Relaxed structures from a DFT study of interstitial Ni at the As core of the 90° Shockley partial in GaAs (F-43m)

They can include metastable forms and reference structures, such as a clean host or a free molecule. Learned potentials proposed many of the starting structures, and made any amorphous part.

The defect in the dipole's cell (As288Ga288Ni, charge -1, net moment 1 μB), relaxed in r2SCAN:
577
Lattice="19.6274 -19.6999 0.0151 21.968 19.6999 -0.0305 0 0 16.0337" pbc="T T T"
Ga 22.716 -15.995 0.008
As 22.62 -13.537 0.006
Ga 17.981 -12.727 0.006
As 10.973 -10.275 0.012
As 17.961 -10.265 0.006
As 24.883 -10.228 0.002
Ga 20.283 -9.443 0.006
As 20.325 -6.985 0.009
As 27.218 -6.973 0.004
Ga 15.703 -6.153 0
Ga 22.643 -6.155 0.007
Ga 29.524 -6.179 0.016
Ga 8.601 -6.116 0.013
As 36.28 -3.852 0.011
As 8.511 -3.659 0.014
As 15.833 -3.695 -0.003
As 22.762 -3.698 0.01
As 29.609 -3.724 0.027
Ga 3.82 -2.862 0.009
Ga 18.193 -2.88 0.005
Ga 25.077 -2.86 0.005
As 18.526 -0.436 0.005
As 25.347 -0.406 0.01
Ga 1.121 0.414 0.018
Ga 20.844 0.413 -0.005
As 35.395 2.772 -0.007
As 21.128 2.862 0.003
As 28.073 2.883 0.015
As 14.353 2.996 -0.008
Ga 16.637 3.739 0.002
Ga 23.454 3.706 0.007
As 30.56 6.12 0.026
As 16.709 6.173 0.004
As 23.573 6.162 0.001
Ga 32.915 6.926 -0.014
Ga 19.003 6.978 -0.002
Ga 25.898 6.989 0.007
As 19.029 9.422 -0.003
As 25.942 9.447 -0.003
Ga 14.436 10.194 0.016
Ga 21.323 10.258 -0.01
Ga 28.268 10.272 0.005
As 21.29 12.712 -0.017
As 28.249 12.734 -0.011
Ga 16.715 13.422 -0.005
Ga 23.589 13.544 -0.018
As 23.486 15.998 -0.028
Ga 18.88 16.784 -0.018
As 3.461 -0.412 0.076
Ga 7.913 0.4 0.055
Ga 30.466 3.64 0.067
As 14.423 12.627 0.051
Ga 31.911 -2.945 0.175
Ga 13.886 0.613 0.273
As 32.514 -0.563 0.678
Ga 11.642 0.608 1.305
As 34.768 -0.648 1.817
Ga 12.182 -6.058 1.94
As 12.245 -3.574 1.851
As 10.962 2.929 1.896
Ga 8.701 7.018 1.945
As 16.966 -16.83 1.999
Ga 19.27 -15.991 2.008
As 19.161 -13.539 2.008
As 26.043 -13.501 1.988
Ga 14.456 -12.761 2.01
Ga 21.468 -12.717 2.008
As 14.461 -10.276 2.005
As 21.439 -10.262 2.007
As 28.308 -10.25 1.989
Ga 30.619 -9.5 1.999
Ga 9.816 -9.397 2.021
Ga 16.796 -9.444 2.013
Ga 23.742 -9.43 2.008
As 30.619 -7.074 2.005
As 16.841 -6.975 2.02
As 23.776 -6.978 2.009
As 9.833 -6.903 2.011
Ga 19.178 -6.161 2.016
Ga 26.082 -6.165 2.004
As 5.035 -3.664 2.022
As 19.305 -3.702 2.025
As 26.175 -3.71 2.004
Ga 35.146 -3.057 2.01
Ga 21.64 -2.866 2.015
Ga 28.481 -2.915 2.01
Ga 14.688 -2.818 1.982
As 28.745 -0.454 1.953
As 21.912 -0.414 2.026
Ga 17.497 0.398 2.039
Ga 24.238 0.438 2.008
Ga 39.321 0.422 1.984
As 4.234 2.874 1.997
As 17.709 2.854 2.007
As 24.593 2.882 2.017
Ga 34.126 3.55 1.993
Ga 20.01 3.687 2.012
Ga 26.954 3.706 2.038
Ga 6.488 3.757 1.96
Ga 13.205 3.817 1.97
As 20.125 6.141 2.004
As 34.085 6.057 1.986
As 13.265 6.236 2
As 27.062 6.167 2.017
Ga 15.573 6.972 2.007
Ga 22.43 6.984 2.006
Ga 29.415 6.96 2.039
As 15.587 9.404 2.016
As 22.474 9.441 1.998
As 29.455 9.444 2.01
Ga 17.881 10.214 2.007
Ga 24.785 10.277 2
As 17.856 12.654 2.008
As 24.767 12.736 1.99
Ga 20.132 13.512 1.992
Ga 27.084 13.577 1.996
As 20.035 15.963 1.982
Ga 22.307 16.812 1.979
As 21.999 19.269 1.991
Ga 32.911 -6.304 2.092
Ga 7.355 -2.789 2.061
As 15.207 -0.407 2.064
Ga 4.659 0.427 2.063
As 31.665 2.779 2.085
As 32.886 -3.881 2.179
As 7.041 -0.335 2.201
Ga 31.017 0.387 2.363
As 11.753 -0.365 3.634
Ga 11.197 -2.754 3.912
As 38.133 -0.438 3.924
Ga 27.658 0.401 3.943
Ga 35.76 0.4 3.865
Ga 9.852 3.805 3.925
As 9.842 6.237 3.942
As 20.432 -16.825 4.013
Ga 22.724 -15.994 4.019
As 15.671 -13.55 4.009
As 22.614 -13.543 4.013
Ga 17.993 -12.724 4.012
Ga 24.906 -12.718 4.008
As 10.979 -10.267 4.02
As 17.971 -10.265 4.012
As 24.867 -10.272 4.01
Ga 27.163 -9.471 3.999
Ga 13.304 -9.396 4.001
Ga 20.291 -9.444 4.012
As 20.333 -6.987 4.014
As 27.167 -7.037 4.008
As 13.326 -6.906 3.982
Ga 29.477 -6.322 4.007
Ga 22.648 -6.154 4.012
Ga 15.684 -6.117 4.023
Ga 8.679 -6.002 4.022
As 29.472 -3.907 3.997
As 36.272 -3.798 4.024
As 15.78 -3.651 4.035
As 22.769 -3.699 4.013
As 8.707 -3.494 4.028
Ga 3.8 -2.871 4.015
Ga 18.162 -2.86 4.028
Ga 25.084 -2.87 4.008
As 3.464 -0.417 4.019
As 25.347 -0.416 4.002
Ga 1.151 0.423 4
As 28.131 2.836 4.032
As 35.411 2.841 3.978
As 14.275 2.864 3.959
As 21.134 2.865 4.019
As 7.568 3.001 3.99
Ga 16.573 3.667 4.003
Ga 23.459 3.711 4.019
Ga 37.744 3.69 3.969
As 16.68 6.119 4.006
As 23.583 6.171 4.01
Ga 18.979 6.943 4.007
Ga 32.932 6.938 3.999
Ga 12.134 7.018 4.003
Ga 25.909 7.007 4.014
As 12.13 9.445 4.008
As 19.02 9.391 4.004
As 25.965 9.473 4.003
Ga 14.445 10.183 4.027
Ga 21.312 10.243 4.002
Ga 28.297 10.314 4.005
As 21.287 12.697 3.994
As 28.31 12.796 3.994
Ga 16.708 13.457 4.012
Ga 23.583 13.534 3.992
As 23.476 15.986 3.984
Ga 18.878 16.808 3.974
As 18.5 -0.415 4.096
Ga 14.05 0.39 4.051
Ga 20.839 0.415 4.06
Ga 30.558 3.609 4.103
As 30.585 6.1 4.057
As 14.437 12.608 4.055
Ga 31.697 -3.045 4.176
Ga 8.075 0.613 4.288
As 31.168 -0.639 4.696
Ga 10.311 0.601 5.328
As 28.892 -0.607 5.796
As 34.827 -0.488 5.887
Ga 39.284 0.414 5.933
As 10.933 2.926 5.907
As 16.955 -16.832 6.011
Ga 19.265 -16 6.019
As 19.157 -13.543 6.02
As 26.04 -13.499 6.027
Ga 14.503 -12.71 6.014
Ga 21.465 -12.724 6.02
As 21.433 -10.267 6.02
As 28.31 -10.254 6.004
As 14.485 -10.241 6.003
Ga 30.613 -9.477 6.029
Ga 9.817 -9.394 6.024
Ga 16.817 -9.429 6.015
Ga 23.736 -9.44 6.013
As 16.86 -6.97 6.012
As 23.766 -6.99 6.018
As 30.611 -7.046 6.036
As 9.832 -6.903 6.025
Ga 19.196 -6.157 6.019
Ga 26.072 -6.192 6.016
Ga 12.18 -6.057 6.007
As 5.011 -3.691 6.011
As 19.327 -3.702 6.018
As 26.146 -3.745 6.019
As 12.233 -3.57 6.006
Ga 28.45 -3.011 5.989
Ga 35.102 -2.956 5.99
Ga 21.665 -2.867 6.023
Ga 7.317 -2.809 6.013
As 21.993 -0.42 6.037
Ga 24.318 0.436 6.029
As 4.228 2.88 6.014
As 17.681 2.853 6.018
As 24.609 2.885 6.019
Ga 13.224 3.713 5.973
Ga 19.995 3.678 6.015
Ga 26.966 3.701 6.009
Ga 34.232 3.677 6.02
Ga 6.492 3.76 6.02
As 20.116 6.134 6.012
As 34.15 6.144 6.001
As 13.251 6.162 5.993
As 27.068 6.166 6.014
Ga 15.555 6.937 6.01
Ga 8.705 7.007 5.965
Ga 22.422 6.978 6.009
Ga 29.412 6.982 6.031
As 15.585 9.372 6.019
As 22.469 9.434 6.005
As 29.453 9.459 6.011
Ga 17.877 10.199 6.005
Ga 24.78 10.268 6.003
As 17.862 12.641 5.997
As 24.758 12.724 5.996
Ga 20.133 13.519 5.994
Ga 27.071 13.558 5.99
As 20.035 15.976 5.979
Ga 22.309 16.825 5.985
As 22.005 19.284 5.969
Ga 32.914 -6.299 6.063
As 32.885 -3.867 6.11
Ga 14.643 -2.788 6.062
As 6.76 -0.399 6.095
Ga 4.482 0.419 6.057
Ga 17.31 0.41 6.089
As 31.903 2.815 6.112
As 14.92 -0.337 6.206
Ga 32.587 0.425 6.365
As 10.203 -0.388 7.636
Ga 10.822 -2.775 7.913
Ga 35.95 0.372 7.855
Ga 9.866 3.774 7.928
As 20.423 -16.826 8.029
Ga 22.715 -15.995 8.029
As 15.674 -13.542 8.024
As 22.619 -13.537 8.026
Ga 17.995 -12.717 8.027
Ga 24.902 -12.674 8.019
As 10.982 -10.255 8.031
As 17.971 -10.255 8.026
As 24.88 -10.23 8.02
Ga 13.316 -9.421 8.013
Ga 20.292 -9.436 8.026
Ga 27.185 -9.427 8.008
As 20.335 -6.977 8.028
As 27.212 -6.979 8.022
As 13.36 -6.947 7.99
Ga 29.519 -6.189 8.039
Ga 8.602 -6.114 8.03
Ga 15.71 -6.145 8.02
Ga 22.655 -6.15 8.027
As 36.264 -3.818 7.966
As 8.511 -3.658 8.033
As 15.839 -3.689 8.017
As 22.785 -3.69 8.03
As 29.578 -3.731 8.034
Ga 3.823 -2.86 8.028
Ga 18.201 -2.875 8.026
Ga 25.11 -2.857 8.027
As 18.536 -0.431 8.027
As 25.531 -0.415 7.971
As 38.251 -0.446 7.96
Ga 1.123 0.417 8.041
Ga 20.86 0.413 8.018
Ga 27.935 0.423 7.967
As 35.434 2.809 8.008
As 7.623 2.882 8
As 21.129 2.863 8.018
As 28.177 2.869 7.988
As 14.349 2.996 8.01
Ga 16.632 3.742 8.021
Ga 23.455 3.707 8.014
Ga 37.745 3.696 8.001
As 30.593 6.119 8.022
As 9.835 6.209 7.965
As 16.706 6.174 8.022
As 23.572 6.163 8.014
Ga 12.132 6.986 7.996
Ga 19 6.976 8.015
Ga 25.898 6.988 8.011
Ga 32.936 6.954 8.006
As 12.13 9.418 8.009
As 19.031 9.419 8.012
As 25.943 9.448 8.008
Ga 14.442 10.17 8.018
Ga 21.322 10.26 8.008
Ga 28.266 10.281 8.009
As 14.433 12.596 8.034
As 21.293 12.713 8
As 28.249 12.74 8.001
Ga 16.708 13.441 7.986
Ga 23.592 13.547 8
As 23.491 16 7.991
Ga 18.875 16.789 7.98
As 3.462 -0.411 8.096
Ga 7.914 0.401 8.075
Ga 30.581 3.632 8.062
Ga 31.901 -3.029 8.169
Ga 13.881 0.614 8.293
As 32.468 -0.633 8.609
Ga 11.639 0.609 9.325
As 34.756 -0.658 9.71
As 12.246 -3.572 9.87
As 10.961 2.93 9.914
As 16.964 -16.834 10.03
Ga 19.269 -15.993 10.035
As 19.161 -13.539 10.031
As 26.042 -13.5 10.008
Ga 14.462 -12.757 10.029
Ga 21.469 -12.715 10.029
As 14.466 -10.272 10.025
As 21.443 -10.259 10.028
As 28.304 -10.248 10.011
Ga 30.609 -9.489 10.026
Ga 9.819 -9.391 10.04
Ga 16.801 -9.441 10.032
Ga 23.747 -9.424 10.029
As 30.608 -7.059 10.039
As 16.848 -6.971 10.039
As 23.787 -6.971 10.031
As 9.834 -6.899 10.03
Ga 19.187 -6.157 10.034
Ga 26.095 -6.151 10.028
Ga 12.184 -6.054 9.96
As 5.034 -3.664 10.041
As 19.321 -3.697 10.042
As 26.205 -3.694 10.033
Ga 35.133 -3.078 9.978
Ga 21.663 -2.86 10.033
Ga 28.518 -2.894 10.05
Ga 14.689 -2.816 9.999
As 21.985 -0.412 10.019
Ga 24.346 0.427 9.981
Ga 39.284 0.414 9.992
As 4.234 2.875 10.017
As 17.708 2.858 10.024
As 24.615 2.879 10.005
Ga 34.129 3.557 10.012
Ga 20.009 3.69 10.025
Ga 26.973 3.692 10
Ga 6.487 3.759 9.979
Ga 13.203 3.817 9.988
As 20.124 6.143 10.02
As 34.095 6.063 10.003
As 13.265 6.236 10.019
As 27.071 6.16 10.005
Ga 8.699 7.02 9.966
Ga 15.572 6.974 10.026
Ga 22.429 6.985 10.019
Ga 29.412 6.987 10.014
As 15.585 9.406 10.033
As 22.473 9.442 10.014
As 29.453 9.463 10.008
Ga 17.877 10.217 10.013
Ga 24.785 10.277 10.012
As 17.851 12.658 10
As 24.767 12.736 10.007
Ga 20.127 13.515 10.003
Ga 27.083 13.576 10.012
As 20.026 15.966 9.986
Ga 22.299 16.814 9.99
As 21.974 19.27 9.999
Ga 32.924 -6.372 10.071
As 32.911 -3.974 10.134
Ga 7.354 -2.789 10.08
As 15.207 -0.405 10.08
As 28.858 -0.44 10.052
Ga 4.657 0.427 10.084
Ga 17.496 0.401 10.053
As 31.676 2.818 10.119
As 7.04 -0.335 10.22
Ga 31.145 0.414 10.37
As 11.753 -0.364 11.652
Ga 11.196 -2.754 11.93
As 38.093 -0.447 11.929
Ga 35.66 0.319 11.885
Ga 9.852 3.805 11.943
As 20.435 -16.825 12.034
Ga 22.726 -15.99 12.038
As 15.65 -13.579 12.03
As 22.62 -13.537 12.032
Ga 17.977 -12.738 12.033
Ga 24.911 -12.705 12.027
As 10.98 -10.272 12.039
As 17.965 -10.276 12.031
As 24.88 -10.254 12.029
Ga 13.301 -9.4 12.021
Ga 20.287 -9.447 12.032
Ga 27.177 -9.438 12.021
As 20.338 -6.988 12.032
As 27.197 -6.995 12.034
As 13.327 -6.909 12
Ga 29.502 -6.224 12.045
Ga 15.683 -6.119 12.04
Ga 22.654 -6.149 12.033
Ga 8.678 -6.002 12.041
As 36.276 -3.822 11.996
As 15.782 -3.652 12.05
As 22.789 -3.693 12.034
As 8.707 -3.494 12.046
Ga 3.792 -2.874 12.032
Ga 18.165 -2.859 12.039
Ga 25.11 -2.858 12.039
As 3.452 -0.419 12.033
As 25.388 -0.405 12.021
Ga 1.133 0.419 12.012
Ga 20.861 0.413 12.045
Ga 27.701 0.452 12.014
As 35.363 2.775 11.999
As 14.278 2.864 11.975
As 21.142 2.864 12.023
As 28.095 2.889 12.031
As 7.569 3.001 12.008
Ga 16.574 3.673 12.02
Ga 23.47 3.704 12.017
Ga 37.706 3.655 11.998
As 16.679 6.126 12.027
As 9.842 6.237 11.96
As 23.588 6.165 12.017
As 30.558 6.176 12.039
Ga 18.979 6.949 12.022
Ga 32.928 6.93 12.017
Ga 12.133 7.02 12.02
Ga 25.915 6.999 12.013
As 12.13 9.446 12.025
As 19.016 9.399 12.017
As 25.966 9.467 12.012
Ga 14.445 10.184 12.048
Ga 21.31 10.245 12.017
Ga 28.296 10.312 12.017
As 21.28 12.7 12.009
As 28.309 12.794 12.01
Ga 16.707 13.442 12.008
Ga 23.578 13.533 12.008
As 23.467 15.986 11.999
Ga 18.872 16.808 11.981
As 29.547 -3.784 12.057
Ga 31.83 -3.026 12.107
As 18.515 -0.415 12.096
Ga 14.051 0.39 12.066
Ga 30.472 3.723 12.069
As 14.433 12.607 12.073
As 32.371 -0.667 12.193
Ga 8.075 0.613 12.306
Ga 10.311 0.601 13.345
Ga 39.257 0.397 13.946
As 10.936 2.926 13.923
As 16.943 -16.846 14.03
Ga 19.255 -16.006 14.035
As 19.153 -13.548 14.037
As 26.043 -13.496 14.043
Ga 14.448 -12.772 14.031
Ga 21.464 -12.721 14.037
As 14.459 -10.285 14.019
As 21.439 -10.262 14.037
As 28.314 -10.247 14.021
Ga 16.795 -9.455 14.031
Ga 30.614 -9.465 14.042
Ga 9.816 -9.398 14.041
Ga 23.743 -9.424 14.03
As 16.848 -6.989 14.027
As 23.784 -6.97 14.038
As 9.831 -6.906 14.042
Ga 19.185 -6.168 14.032
Ga 12.178 -6.059 14.023
Ga 26.093 -6.146 14.038
As 5.008 -3.696 14.027
As 19.318 -3.711 14.03
As 26.207 -3.69 14.049
As 12.233 -3.571 14.021
Ga 35.199 -3.028 14.029
Ga 21.655 -2.872 14.032
Ga 7.314 -2.81 14.028
As 34.997 -0.605 14.021
As 21.969 -0.424 14.038
As 28.756 -0.412 14.044
Ga 24.282 0.439 14.026
Ga 31.034 0.462 13.98
As 4.231 2.88 14.029
As 17.688 2.854 14.031
As 24.591 2.886 14.033
Ga 34.107 3.51 14.027
Ga 13.227 3.712 13.988
Ga 20.004 3.677 14.025
Ga 26.936 3.724 14.033
Ga 6.494 3.762 14.036
As 34.084 6.032 14.018
As 20.12 6.135 14.026
As 13.253 6.161 14.007
As 27.057 6.181 14.031
Ga 15.554 6.947 14.032
Ga 8.707 7.013 13.981
Ga 22.429 6.973 14.022
As 15.58 9.386 14.047
As 22.47 9.43 14.019
As 29.448 9.466 14.032
Ga 17.875 10.205 14.022
Ga 24.782 10.261 14.017
As 17.852 12.646 14.014
As 24.756 12.719 14.01
Ga 20.125 13.52 14.011
Ga 27.07 13.552 14.008
As 20.02 15.976 13.996
Ga 22.297 16.822 14.001
As 21.989 19.281 13.983
As 30.621 -7.033 14.052
Ga 32.923 -6.284 14.095
As 32.919 -3.848 14.134
Ga 28.52 -2.875 14.058
Ga 14.644 -2.789 14.076
As 6.757 -0.4 14.109
Ga 4.478 0.417 14.069
Ga 17.319 0.409 14.093
As 31.626 2.836 14.071
Ga 29.4 6.993 14.053
As 14.926 -0.338 14.218
Ni 32.789 -0.938 14.495
As 10.203 -0.389 15.652
Ga 10.821 -2.777 15.928
Ga 9.868 3.774 15.943
As 20.425 -16.829 16.04
As 15.656 -13.558 16.037
Ga 24.903 -12.672 16.034
Ga 13.305 -9.436 16.025
Ga 27.187 -9.421 16.023
As 13.354 -6.959 16.004
As 38.281 -0.451 16.008
Ga 35.977 0.352 16.001
Ga 27.657 0.456 16.018
As 7.625 2.882 16.015
Ga 37.711 3.68 16.006
As 9.837 6.209 15.979
Ga 12.135 6.984 16.008
As 12.134 9.415 16.016
